Relaxed structures from a DFT study of these cases:
- an O vacancy with added 2 H near the interface of amorphous Al2O3 on β-Ga2O3(-201)
- an O vacancy near the interface of amorphous Al2O3 on β-Ga2O3(-201)

They can include metastable forms and reference structures, such as a clean host or a free molecule. Learned potentials proposed many of the starting structures, and made any amorphous part.

A periodic cell (Al48Ga60H2O161), relaxed in r2SCAN:
271
Lattice="10.5862 0 0 0.3246 10.5813 0 0 0 25.3893" pbc="T T T"
Al 0.462 9.931 0.027
Ga 5.971 8.682 0.123
Ga 3.681 6.657 0.211
Ga 9.879 2.252 0.342
Ga 7.83 0.145 0.415
Ga 1.691 4.233 0.441
O 3.382 4.855 0.802
O 5.449 6.943 0.773
O 7.607 9.076 1.025
O 0.983 2.668 1.074
O 6.205 4.019 1.14
O 0.401 5.516 1.058
O 8.389 6.135 1.145
O 4.764 9.954 1.087
O 9.59 0.471 1.171
O 6.653 1.436 1.244
O 3.88 1.91 1.222
O 2.609 7.696 1.266
O 10.489 8.496 1.298
O 1.848 10.431 1.301
O 8.808 3.388 1.387
Ga 6.46 5.884 2.008
Ga 4.343 3.762 2.069
Ga 2.078 1.602 2.221
Ga 1.04 7.188 2.231
Ga 8.692 8.027 2.18
Ga 3.213 9.277 2.155
Ga 5.067 0.793 2.406
Ga 7.27 2.901 2.467
Ga 9.381 4.95 2.464
Ga 10.842 10.116 2.626
O 2.762 3.215 3.141
O 4.941 5.309 3.11
O 7.122 7.363 3.143
O 9.896 6.719 3.245
O 3.319 0.388 3.285
O 5.503 2.527 3.311
O 7.664 4.643 3.336
O 2.071 6.036 3.411
O 4.288 8.195 3.403
O 1.496 8.834 3.392
O 9.257 9.451 3.447
O 0.628 1.082 3.476
O 6.453 10.262 3.5
O 8.321 1.773 3.589
O 10.517 3.936 3.558
Ga 3.786 6.499 3.936
Ga 5.989 8.537 4.008
Ga 7.791 0.107 4.148
Ga 10.008 2.27 4.138
Ga 1.66 4.362 4.055
Ga 3.199 0.538 5.142
Ga 9.75 6.89 5.118
Ga 5.366 2.668 5.164
Ga 7.548 4.792 5.182
Ga 1.391 8.96 5.231
O 4.893 0.985 5.731
O 7.057 3.109 5.745
O 9.248 5.221 5.737
O 0.839 7.296 5.747
O 3.657 6.63 5.845
O 3.066 9.456 5.759
O 2.05 1.732 5.935
O 4.209 3.859 5.913
O 1.473 4.503 5.921
O 6.403 5.998 5.912
O 8.609 8.074 5.938
O 5.865 8.743 5.895
O 7.683 0.285 5.995
O 9.853 2.401 5.991
O 10.797 10.173 5.96
Ga 2.657 3.273 6.936
Ga 4.837 5.417 6.891
Ga 1.894 6.244 6.941
Ga 7.05 7.515 6.936
Ga 4.105 8.376 6.933
Ga 0.514 1.137 6.953
Ga 8.102 2.041 6.969
Ga 10.274 4.154 6.985
Ga 9.245 9.591 6.961
Ga 6.258 10.505 6.978
O 9.332 0.768 7.985
O 6.56 1.487 8.048
O 0.896 2.904 7.983
O 3.098 5.033 7.96
O 0.35 5.663 8.017
O 5.287 7.154 7.955
O 2.546 7.777 7.964
O 7.475 9.264 7.999
O 4.732 9.908 8.01
O 8.703 3.562 8.052
O 1.528 0.079 8.236
O 3.671 2.211 8.193
O 5.863 4.385 8.184
O 8.08 6.473 8.221
O 10.265 8.559 8.26
Ga 5.343 2.709 8.7
Ga 3.232 0.517 8.768
Ga 7.553 4.817 8.771
Ga 9.787 6.863 8.795
Ga 1.406 8.954 8.773
H 7.745 2.397 9.697
Ga 9.37 0.757 9.812
Ga 0.777 3.067 9.831
Ga 2.968 5.183 9.815
Ga 5.174 7.293 9.809
Ga 7.371 9.373 9.851
O 2.471 3.506 10.407
O 4.652 5.636 10.423
O 6.861 7.705 10.447
O 0.36 1.367 10.454
O 8.084 2.054 10.549
O 9.04 9.805 10.523
O 3.165 0.662 10.649
O 5.274 2.833 10.602
O 4.028 8.469 10.638
O 10.21 4.241 10.661
O 7.457 4.868 10.678
O 1.831 6.361 10.668
O 9.666 6.985 10.682
O 1.273 9.101 10.652
O 5.965 0.003 10.758
Ga 6.322 1.643 11.636
Ga 1.394 0.269 11.655
Ga 3.479 2.45 11.651
Ga 8.695 3.752 11.741
Ga 5.662 4.592 11.667
Ga 0.29 5.771 11.68
Ga 7.888 6.647 11.703
Ga 2.486 7.874 11.664
Ga 10.13 8.694 11.69
Ga 4.66 9.982 11.653
O 4.749 1.193 12.742
O 1.996 1.806 12.678
O 6.961 3.206 12.718
O 4.139 3.964 12.665
O 6.337 6.056 12.728
O 8.557 8.157 12.706
O 2.894 9.613 12.693
O 10.727 10.261 12.663
O 9.683 2.525 12.809
O 9.11 5.413 12.797
O 0.699 7.523 12.813
O 1.29 4.674 12.87
O 5.714 8.923 12.877
H 7.673 0.274 12.973
O 3.47 6.851 12.967
Ga 9.24 0.846 13.385
Ga 0.799 2.992 13.391
Ga 2.965 5.151 13.466
Ga 5.168 7.269 13.486
Ga 7.405 9.302 13.47
Al 4.664 1.197 14.548
Al 6.901 3.351 14.54
Al 2.786 9.726 14.462
Al 9.141 5.503 14.619
Al 0.567 7.639 14.626
O 6.333 1.702 14.942
O 4.446 10.141 14.954
O 8.555 3.87 15.058
O 0.189 5.972 15.134
O 1.286 0.244 15.159
O 9.066 0.957 15.195
O 0.72 2.907 15.222
O 5.681 4.495 15.213
O 2.165 8.233 15.189
O 2.885 5.045 15.278
O 8.009 6.678 15.334
O 5.336 7.361 15.339
O 7.271 9.492 15.285
O 3.531 2.302 15.375
O 9.98 8.751 15.421
Al 6.433 6.047 15.924
Al 1.847 1.716 16.018
Al 4.059 3.892 16.112
Al 7.298 0.675 16.151
Al 9.641 2.747 16.227
Al 5.551 9.046 16.192
Al 10.498 10.348 16.199
Al 1.362 5.159 16.461
Al 8.459 8.286 16.461
O 7.952 2.283 17.03
Al 2.337 8.312 17
O 5.627 0.148 17.051
O 0.09 1.378 17.132
O 10.476 4.176 17.193
O 3.947 9.054 17.274
O 8.716 10.211 17.263
O 2.644 4.164 17.44
O 6.926 5.245 17.405
O 1.499 6.78 17.356
O 6.75 8.099 17.361
O 1.034 9.466 17.467
O 2.591 1.041 17.556
O 5.091 3.505 17.672
O 9.307 7.181 17.719
Al 4.082 0.15 17.925
Al 6.971 3.398 18.099
Al 1.063 0.439 18.306
Al 8.208 5.93 18.381
Al 3.808 4.107 18.734
Al 0.326 7.406 18.709
Al 7.795 0.512 18.857
Al 10.22 4.092 18.93
O 8.464 4.237 18.988
Al 6.623 8.259 19.137
O 6.632 1.896 19.163
O 10.703 5.733 19.564
O 2.103 7.899 19.615
O 4.37 0.436 19.668
O 4.173 5.557 19.658
O 7.479 6.792 19.734
O 4.917 8.332 19.715
O 7.544 9.617 19.731
O 9.159 0.677 19.895
O 0.474 2.856 19.854
O 10.298 8.574 19.929
O 1.175 0.16 19.968
O 3.488 2.925 20.004
Al 3.604 7.168 20.121
Al 5.218 2.057 20.278
Al 1.942 3.057 20.828
Al 4.412 9.706 20.801
Al 10.536 1.261 20.92
Al 1.231 9.091 20.861
Al 9.063 9.588 20.891
O 5.819 3.711 20.954
Al 5.032 5.289 21.338
Al 0.328 5.809 21.315
Al 7.987 6.485 21.411
O 1.667 4.649 21.669
O 9.241 5.227 21.834
O 4.088 6.849 21.801
O 2.916 9.412 21.769
O 8.647 8.022 21.936
O 10.604 10.225 21.928
O 5.402 1.464 21.969
O 1.572 1.811 21.959
O 0.909 7.319 21.995
O 6.406 6.228 22.082
O 5.552 9.305 22.078
O 9.499 2.2 22.231
O 8.148 10.547 22.312
Al 6.164 0.059 22.744
Al 5.611 3.123 22.759
O 4.29 4.391 22.753
Al 5.482 7.635 22.832
Al 8.893 3.723 22.895
Al 9.259 0.641 23.224
Al 2.653 4.749 23.173
O 7.195 3.695 23.48
Al 3.102 9.403 23.562
Al 1.74 1.711 23.686
Al 0.981 7.364 23.733
Al 8.626 8.278 23.689
O 6.916 7.954 23.992
O 3.058 0.523 24.095
O 2.065 3.397 24.149
O 2.195 6.127 24.202
O 9.869 7.029 24.232
O 4.267 8.153 24.18
O 1.523 8.947 24.256
O 0.237 1.018 24.354
O 5.275 2.408 24.399
O 9.761 4.138 24.396
O 9.412 9.719 24.4
O 6.202 10.49 24.494
O 8.263 1.663 24.662
Al 4.493 0.963 25.141
Al 6.822 2.874 25.144
Al 9.585 5.645 25.29

A periodic cell (Al48Ga60H2O161), relaxed in r2SCAN:
271
Lattice="10.5862 0 0 0.3246 10.5813 0 0 0 25.3893" pbc="T T T"
Al 0.466 9.923 0.031
Ga 5.969 8.677 0.125
Ga 3.682 6.65 0.219
Ga 9.88 2.245 0.349
Ga 7.831 0.141 0.421
Ga 1.694 4.227 0.447
O 3.386 4.847 0.799
O 5.452 6.936 0.769
O 7.611 9.068 1.018
O 0.987 2.659 1.07
O 6.205 4.014 1.141
O 0.406 5.509 1.057
O 8.391 6.128 1.145
O 4.766 9.951 1.084
O 9.591 0.466 1.171
O 6.654 1.433 1.24
O 3.883 1.905 1.222
O 2.608 7.694 1.262
O 10.492 8.492 1.295
O 1.849 10.425 1.299
O 8.804 3.385 1.381
Ga 6.46 5.879 2.011
Ga 4.345 3.757 2.073
Ga 2.08 1.596 2.223
Ga 1.041 7.185 2.235
Ga 8.693 8.02 2.181
Ga 3.213 9.272 2.158
Ga 5.066 0.789 2.411
Ga 7.271 2.896 2.471
Ga 9.378 4.946 2.47
Ga 10.843 10.11 2.628
O 2.762 3.211 3.137
O 4.94 5.306 3.109
O 7.122 7.358 3.138
O 9.896 6.715 3.242
O 3.317 0.381 3.282
O 5.505 2.521 3.313
O 7.663 4.635 3.34
O 2.075 6.03 3.406
O 4.291 8.188 3.397
O 1.495 8.83 3.393
O 9.258 9.445 3.444
O 0.629 1.075 3.474
O 10.52 3.924 3.549
O 6.458 10.253 3.491
O 8.326 1.762 3.582
Ga 3.787 6.495 3.941
Ga 5.99 8.531 4.009
Ga 10.009 2.262 4.144
Ga 1.659 4.358 4.053
Ga 7.793 0.1 4.152
Ga 3.19 0.534 5.141
Ga 9.749 6.89 5.117
Ga 5.373 2.658 5.17
Ga 7.551 4.779 5.191
Ga 1.382 8.962 5.236
O 4.89 0.972 5.713
O 7.065 3.093 5.747
O 9.255 5.216 5.721
O 0.841 7.291 5.737
O 3.064 9.449 5.75
O 3.658 6.624 5.846
O 2.046 1.728 5.934
O 4.217 3.854 5.915
O 1.479 4.501 5.916
O 6.403 5.989 5.907
O 8.607 8.068 5.938
O 5.863 8.731 5.891
O 7.683 0.272 5.994
O 9.857 2.394 5.99
O 10.791 10.173 5.971
Ga 2.66 3.269 6.934
Ga 4.843 5.41 6.899
Ga 1.895 6.245 6.939
Ga 7.052 7.499 6.939
Ga 4.099 8.369 6.931
Ga 0.502 1.142 6.967
Ga 8.102 2.035 7.005
Ga 10.278 4.152 6.974
Ga 9.236 9.593 6.973
Ga 6.254 10.492 6.964
O 9.314 0.777 8.005
O 6.539 1.458 8.018
O 0.905 2.906 7.975
O 8.729 3.57 8.028
O 3.103 5.034 7.96
O 0.353 5.661 8.007
O 5.283 7.145 7.955
O 2.534 7.784 7.959
O 7.468 9.241 7.99
O 4.725 9.901 7.995
O 1.527 0.085 8.231
O 3.679 2.213 8.187
O 5.882 4.376 8.184
O 8.074 6.447 8.224
O 10.256 8.548 8.247
Ga 3.234 0.518 8.748
Ga 5.365 2.699 8.681
Ga 7.574 4.776 8.792
Ga 9.781 6.853 8.783
Ga 1.386 8.966 8.763
Ga 9.223 0.894 9.848
Ga 0.764 3.066 9.819
Ga 2.958 5.188 9.814
Ga 5.168 7.282 9.809
Ga 7.379 9.347 9.838
O 0.308 1.385 10.449
O 2.453 3.513 10.407
O 4.642 5.633 10.439
O 6.851 7.697 10.459
O 9.028 9.833 10.502
O 3.15 0.671 10.633
O 5.237 2.846 10.577
O 10.199 4.248 10.64
O 4.013 8.463 10.624
O 1.261 9.111 10.641
O 8.062 2.061 10.719
O 7.447 4.882 10.685
O 1.815 6.363 10.664
O 9.659 7 10.668
O 6.254 10.559 10.689
Ga 6.383 1.642 11.444
Ga 1.372 0.288 11.616
Ga 3.49 2.459 11.614
Ga 4.651 9.98 11.62
Ga 8.674 3.669 11.663
Ga 5.666 4.588 11.676
Ga 0.262 5.771 11.67
Ga 7.892 6.63 11.7
Ga 2.464 7.882 11.65
Ga 10.114 8.72 11.659
O 4.8 1.2 12.698
O 2.026 1.805 12.69
O 6.918 3.264 12.744
O 4.133 3.96 12.678
O 8.555 8.162 12.704
O 2.877 9.63 12.671
O 10.724 10.275 12.664
O 9.11 5.433 12.78
O 6.336 6.054 12.757
O 0.689 7.551 12.802
O 9.702 2.596 12.876
O 1.287 4.7 12.868
O 5.684 8.934 12.876
H 7.642 0.301 13.007
O 3.453 6.869 12.967
Ga 9.255 0.895 13.349
Ga 0.832 3.014 13.387
Ga 7.385 9.297 13.448
Ga 2.961 5.168 13.452
Ga 5.154 7.275 13.476
H 6.717 1.358 13.99
Al 2.745 9.743 14.43
Al 4.514 1.227 14.454
Al 6.906 3.55 14.502
Al 9.144 5.561 14.588
Al 0.558 7.669 14.605
O 6.336 1.715 14.82
O 4.399 10.183 14.934
O 8.55 3.944 15.067
O 10.769 6.01 15.134
O 1.268 0.275 15.157
O 9.04 0.967 15.189
O 0.721 2.939 15.226
O 2.149 8.262 15.186
O 5.659 4.557 15.253
O 2.869 5.076 15.273
O 8.004 6.72 15.342
O 5.319 7.408 15.336
O 7.259 9.539 15.281
O 3.523 2.345 15.381
O 9.976 8.774 15.429
Al 1.82 1.747 16.033
Al 6.425 6.135 15.978
Al 4.035 3.943 16.126
Al 7.33 0.652 16.204
Al 9.627 2.786 16.204
Al 5.538 9.087 16.17
Al 10.516 10.373 16.176
Al 1.352 5.191 16.451
Al 8.47 8.288 16.463
O 5.614 0.211 17.005
O 7.887 2.32 16.953
Al 2.333 8.342 16.994
O 0.07 1.407 17.129
O 10.472 4.199 17.19
O 3.947 9.095 17.263
O 8.71 10.223 17.302
O 2.643 4.196 17.444
O 6.922 5.271 17.425
O 1.499 6.806 17.356
O 6.739 8.112 17.351
O 1.037 9.502 17.46
O 2.576 1.078 17.56
O 5.084 3.512 17.673
O 9.308 7.188 17.726
Al 4.075 0.188 17.911
Al 6.959 3.409 18.091
Al 1.045 0.468 18.314
Al 8.229 5.922 18.392
Al 3.803 4.111 18.743
Al 0.333 7.407 18.718
Al 7.792 0.493 18.907
Al 10.228 4.086 18.927
O 8.47 4.218 18.972
Al 6.621 8.245 19.139
O 6.644 1.892 19.153
O 10.697 5.731 19.565
O 2.102 7.899 19.617
O 4.382 0.439 19.654
O 4.173 5.559 19.662
O 7.488 6.786 19.739
O 4.915 8.328 19.708
O 7.54 9.599 19.75
O 0.484 2.849 19.847
O 9.167 0.672 19.91
O 10.302 8.575 19.934
O 1.179 0.162 19.97
O 3.489 2.921 20.004
Al 3.602 7.168 20.129
Al 5.226 2.059 20.276
Al 1.946 3.053 20.834
Al 4.42 9.708 20.794
Al 10.545 1.255 20.937
O 5.823 3.71 20.946
Al 1.238 9.091 20.865
Al 9.072 9.573 20.914
Al 5.034 5.287 21.341
Al 0.327 5.805 21.32
Al 7.99 6.481 21.42
O 1.669 4.645 21.669
O 9.242 5.219 21.832
O 4.09 6.846 21.804
O 2.925 9.412 21.764
O 8.654 8.014 21.947
O 10.612 10.217 21.935
O 5.411 1.46 21.961
O 1.573 1.808 21.964
O 0.912 7.314 21.996
O 6.406 6.225 22.082
O 5.561 9.302 22.067
O 9.504 2.195 22.233
O 8.154 10.545 22.312
Al 6.169 0.053 22.745
O 4.29 4.381 22.746
Al 5.615 3.117 22.761
Al 5.484 7.635 22.834
Al 8.896 3.716 22.9
Al 9.26 0.638 23.235
Al 2.656 4.745 23.177
O 7.197 3.689 23.479
Al 3.105 9.402 23.562
Al 1.742 1.708 23.694
Al 0.986 7.359 23.736
Al 8.63 8.267 23.705
O 6.918 7.949 23.991
O 3.062 0.522 24.093
O 2.067 3.395 24.149
O 2.203 6.127 24.199
O 9.874 7.02 24.235
O 4.271 8.156 24.177
O 1.526 8.944 24.251
O 0.239 1.013 24.355
O 5.279 2.401 24.396
O 9.766 4.134 24.394
O 9.416 9.713 24.4
O 6.203 10.484 24.491
O 8.265 1.656 24.659
Al 4.497 0.956 25.145
Al 6.824 2.868 25.15
Al 9.589 5.636 25.295

A periodic cell (Al48Ga60H2O161, charge +1, net moment 1 μB), relaxed in r2SCAN:
271
Lattice="10.5862 0 0 0.3246 10.5813 0 0 0 25.3893" pbc="T T T"
Al 0.462 9.937 0.023
Ga 5.971 8.68 0.12
Ga 3.677 6.659 0.207
Ga 9.88 2.258 0.34
Ga 7.83 0.141 0.415
Ga 1.688 4.238 0.435
O 3.376 4.858 0.818
O 5.444 6.943 0.784
O 7.599 9.079 1.045
O 0.982 2.676 1.088
O 0.396 5.518 1.071
O 4.766 9.951 1.1
O 9.59 0.471 1.18
O 3.882 1.91 1.23
O 6.208 4.016 1.151
O 8.385 6.127 1.157
O 6.654 1.428 1.265
O 2.608 7.691 1.279
O 10.483 8.495 1.311
O 1.849 10.429 1.307
O 8.818 3.378 1.417
Ga 6.457 5.877 2.003
Ga 4.34 3.76 2.07
Ga 2.082 1.6 2.217
Ga 1.036 7.184 2.233
Ga 8.692 8.022 2.179
Ga 3.212 9.276 2.151
Ga 5.073 0.787 2.403
Ga 7.272 2.892 2.47
Ga 9.378 4.946 2.472
Ga 10.84 10.109 2.622
O 4.941 5.305 3.122
O 7.127 7.348 3.15
O 2.769 3.207 3.162
O 3.323 0.386 3.29
O 5.507 2.522 3.324
O 9.889 6.717 3.257
O 7.665 4.624 3.361
O 2.064 6.039 3.426
O 4.281 8.197 3.413
O 1.487 8.833 3.405
O 0.636 1.069 3.486
O 9.259 9.446 3.471
O 6.447 10.264 3.532
O 8.315 1.776 3.627
O 10.516 3.938 3.575
Ga 3.781 6.499 3.928
Ga 1.66 4.361 4.049
Ga 5.99 8.526 3.98
Ga 10.018 2.264 4.122
Ga 7.794 0.103 4.16
Ga 3.183 0.533 5.135
Ga 9.738 6.899 5.122
Ga 5.36 2.664 5.164
Ga 7.551 4.767 5.2
Ga 1.365 8.97 5.238
O 9.246 5.226 5.745
O 4.878 0.988 5.75
O 7.04 3.09 5.807
O 0.825 7.303 5.76
O 3.048 9.455 5.765
O 2.047 1.729 5.938
O 4.214 3.856 5.929
O 1.476 4.509 5.923
O 6.403 5.981 5.916
O 3.651 6.63 5.851
O 5.86 8.709 5.881
O 7.646 0.301 6.025
O 9.874 2.394 5.984
O 8.598 8.078 5.964
O 10.774 10.181 5.998
Ga 8.178 2.051 6.946
Ga 2.646 3.277 6.926
Ga 4.834 5.422 6.89
Ga 1.89 6.247 6.943
Ga 4.073 8.355 6.936
Ga 6.217 10.392 6.867
Ga 0.518 1.14 6.973
Ga 10.288 4.167 6.981
Ga 7.054 7.476 6.95
Ga 9.23 9.593 7.006
O 9.269 0.789 8.031
O 0.899 2.904 7.979
O 8.728 3.566 8.023
O 3.107 5.033 7.971
O 0.36 5.659 8.023
O 5.284 7.152 7.958
O 2.53 7.776 7.975
O 7.453 9.278 8.014
O 4.724 9.9 7.979
O 6.475 1.511 8.121
O 1.53 0.077 8.232
O 3.66 2.207 8.175
O 5.891 4.398 8.178
O 8.084 6.442 8.232
O 10.258 8.544 8.261
Ga 3.237 0.507 8.755
Ga 5.232 2.837 8.774
Ga 7.587 4.772 8.805
Ga 9.789 6.849 8.799
Ga 1.387 8.963 8.778
H 6.744 1.067 8.942
Ga 0.788 3.059 9.832
Ga 2.958 5.194 9.832
Ga 5.174 7.269 9.819
Ga 9.256 0.879 9.894
Ga 7.404 9.306 9.885
O 0.343 1.368 10.429
O 2.486 3.499 10.391
O 4.659 5.61 10.424
O 6.868 7.661 10.446
O 9.063 9.801 10.491
O 3.171 0.665 10.628
O 5.247 2.84 10.627
O 10.208 4.228 10.644
O 4.041 8.468 10.628
O 1.283 9.102 10.646
O 5.975 0.023 10.656
O 8.04 2.031 10.709
O 7.459 4.864 10.683
O 1.823 6.365 10.672
O 9.672 6.981 10.675
Ga 1.389 0.279 11.634
Ga 6.391 1.659 11.596
Ga 4.676 10.002 11.629
Ga 3.493 2.457 11.663
Ga 8.675 3.652 11.675
Ga 5.675 4.592 11.717
Ga 0.271 5.758 11.69
Ga 7.909 6.614 11.718
Ga 2.485 7.884 11.666
Ga 10.137 8.702 11.677
O 10.727 10.275 12.639
O 4.796 1.188 12.705
O 2.001 1.812 12.657
O 6.922 3.256 12.735
O 4.129 3.974 12.673
O 6.339 6.077 12.727
O 8.56 8.167 12.678
O 2.903 9.626 12.674
O 9.704 2.545 12.846
O 9.12 5.404 12.778
O 0.704 7.535 12.804
O 5.747 8.945 12.833
O 1.306 4.675 12.854
O 3.486 6.862 12.95
H 7.687 0.284 12.964
Ga 9.263 0.861 13.389
Ga 0.819 3.002 13.403
Ga 2.967 5.173 13.472
Ga 5.178 7.303 13.473
Ga 7.429 9.309 13.472
Al 2.793 9.739 14.449
Al 4.683 1.204 14.526
Al 6.905 3.37 14.55
Al 9.147 5.505 14.606
Al 0.572 7.647 14.623
O 6.346 1.712 14.931
O 4.459 10.147 14.925
O 1.295 0.263 15.14
O 8.562 3.879 15.059
O 0.197 5.975 15.119
O 9.072 0.964 15.191
O 0.742 2.927 15.228
O 5.682 4.516 15.21
O 2.171 8.245 15.175
O 2.892 5.06 15.276
O 8.017 6.689 15.315
O 5.348 7.383 15.317
O 7.278 9.508 15.272
O 3.545 2.308 15.352
O 9.985 8.761 15.412
Al 6.441 6.067 15.921
Al 1.862 1.725 16.015
Al 7.303 0.688 16.149
Al 4.068 3.899 16.107
Al 9.647 2.76 16.23
Al 5.556 9.059 16.183
Al 10.5 10.357 16.201
Al 1.365 5.162 16.459
Al 8.469 8.291 16.46
O 5.632 0.156 17.038
O 7.955 2.291 17.025
Al 2.342 8.32 16.99
O 0.097 1.387 17.126
O 10.478 4.186 17.194
O 1.502 6.788 17.346
O 6.753 8.102 17.347
O 3.953 9.065 17.259
O 8.72 10.216 17.258
O 2.65 4.163 17.429
O 6.936 5.253 17.396
O 1.044 9.479 17.456
O 2.602 1.051 17.55
O 5.097 3.512 17.665
O 9.313 7.185 17.713
Al 4.091 0.157 17.922
Al 6.974 3.403 18.096
Al 1.073 0.449 18.301
Al 8.216 5.932 18.377
Al 3.81 4.106 18.729
Al 0.333 7.407 18.708
Al 7.794 0.514 18.859
Al 10.221 4.093 18.931
O 8.466 4.239 18.986
Al 6.624 8.257 19.129
O 6.633 1.898 19.159
O 10.704 5.735 19.563
O 2.104 7.899 19.612
O 4.375 0.436 19.666
O 4.173 5.555 19.658
O 7.482 6.793 19.729
O 4.919 8.331 19.712
O 7.544 9.615 19.727
O 9.155 0.676 19.901
O 0.474 2.856 19.853
O 10.302 8.576 19.927
O 1.175 0.164 19.963
O 3.49 2.925 20
Al 3.605 7.167 20.119
Al 5.221 2.057 20.279
Al 1.945 3.056 20.825
Al 4.414 9.705 20.799
Al 10.537 1.263 20.918
Al 1.234 9.095 20.856
Al 9.064 9.586 20.886
O 5.82 3.711 20.958
Al 5.032 5.289 21.337
Al 0.329 5.809 21.314
Al 7.988 6.483 21.405
O 1.667 4.647 21.67
O 9.244 5.226 21.84
O 4.087 6.849 21.802
O 2.916 9.413 21.768
O 8.649 8.019 21.933
O 10.606 10.226 21.93
O 5.404 1.464 21.973
O 1.573 1.812 21.959
O 0.91 7.316 21.998
O 6.407 6.228 22.08
O 5.547 9.305 22.084
O 9.5 2.2 22.239
O 8.148 10.539 22.321
Al 6.163 0.057 22.747
Al 5.612 3.125 22.758
O 4.292 4.393 22.758
Al 5.483 7.631 22.829
Al 8.894 3.724 22.898
Al 9.26 0.639 23.22
Al 2.653 4.749 23.17
O 7.195 3.696 23.486
Al 3.101 9.401 23.558
Al 1.739 1.711 23.683
Al 0.98 7.363 23.733
Al 8.626 8.281 23.682
O 6.918 7.953 23.996
O 3.056 0.521 24.1
O 2.064 3.398 24.152
O 2.192 6.122 24.213
O 9.867 7.031 24.24
O 4.266 8.149 24.188
O 1.524 8.945 24.263
O 0.237 1.021 24.362
O 5.273 2.411 24.404
O 9.755 4.131 24.414
O 9.41 9.72 24.409
O 6.203 10.491 24.503
O 8.259 1.666 24.676
Al 4.49 0.966 25.138
Al 6.821 2.877 25.139
Al 9.582 5.648 25.294
